Relaxed structures from a DFT study of a free-standing (010) film of 2 cation layers cut from antipolar orthorhombic (Pbca) ZrO2; indexed on a 10.1 × 5.3 × 5.1 Å cell, bare

They can include metastable forms, forms that only their symmetry keeps from distorting, and reference structures, such as a clean host or a free molecule. Many lattices were held, and may come from another functional. Learned potentials proposed many of the starting structures, and made any amorphous part.

A film (16 O and 8 Zr atoms), relaxed in r2SCAN+rVV10:
24
Lattice="5.0853 0 0 0 10.0684 0 0 0 18.5" pbc="T T F"
O 2.625 2.6 6.992
O 5.002 4.832 6.992
O 5.003 7.634 6.992
O 2.628 9.867 6.992
Zr 3.814 3.715 8.046
Zr 3.815 8.75 8.046
Zr 1.823 1.198 8.123
Zr 0.721 6.232 8.123
O 0.204 2.447 8.824
O 2.338 4.983 8.824
O 2.339 7.481 8.824
O 0.206 10.018 8.824
O 2.747 2.447 9.676
O 4.88 4.984 9.675
O 4.881 7.481 9.676
O 2.749 10.018 9.676
Zr 4.366 1.198 10.377
Zr 3.263 6.232 10.377
Zr 1.271 3.715 10.454
Zr 1.272 8.749 10.454
O 0.081 2.601 11.508
O 2.458 4.833 11.508
O 2.461 7.635 11.508
O 0.086 9.868 11.508
